Relaxed point defects in Hg4BeSe5 (I-4)

Each is one defect in a periodic cell, named by the atoms that it adds and removes. Nearby atoms may have rearranged, and its site needn't be the most stable one. Unless it was free, the lattice is the bulk crystal's, which may come from another functional.

One Be vacancy (Be4Hg20Se25, charge -2), relaxed in r2SCAN+rVV10:
49
Lattice="0 9.3359 -5.9569 9.3359 0 -5.9569 -4.6679 -4.6679 -8.9354" pbc="T T T"
Hg 3.617 2.056 -17.903
Se -0.053 4.719 -16.368
Se 5.454 2.983 -16.164
Hg 2.71 -1.021 -15.007
Hg 0.846 2.726 -14.879
Be 4.671 4.675 -14.919
Se 2.982 3.876 -13.658
Se -3.096 5.452 -13.698
Se 6.337 5.505 -13.663
Se 4.657 -0.05 -13.396
Se 0.845 -1.673 -13.161
Se -0.85 1.663 -13.163
Hg 1.952 -3.904 -11.951
Hg 3.737 1.954 -11.961
Hg -2.033 3.852 -11.977
Hg 5.782 -2.033 -11.912
Be -0.012 -0.009 -11.938
Hg 7.386 3.818 -11.929
Hg 1.963 5.604 -11.923
Hg 5.728 7.402 -11.817
Se -1.664 -0.824 -10.655
Se 1.673 0.788 -10.669
Se 7.769 8.586 -10.72
Se 0 4.609 -10.439
Se 3.885 -3.014 -10.251
Se 5.459 3.014 -10.24
Se 3.873 6.34 -10.22
Hg 2.731 -0.976 -8.982
Be 4.657 4.668 -8.961
Hg -2.722 0.906 -8.95
Hg 6.7 1.066 -8.867
Hg 0.966 2.657 -8.894
Hg -0.787 6.618 -8.896
Hg 2.611 8.318 -8.895
Hg -1.032 -2.682 -8.785
Se 3.035 3.824 -7.664
Se 6.299 5.482 -7.665
Se 4.687 -0.027 -7.464
Se 0.828 -1.638 -7.216
Se 8.582 1.603 -7.156
Se -0.814 1.672 -7.208
Se 0.759 7.742 -7.156
Hg 1.965 5.69 -6.106
Be 0.019 0.022 -5.932
Hg 3.778 1.917 -5.892
Se 1.674 0.822 -4.66
Se -1.636 -0.763 -4.639
Se 0.034 4.72 -4.484
Hg 0.799 2.74 -2.926
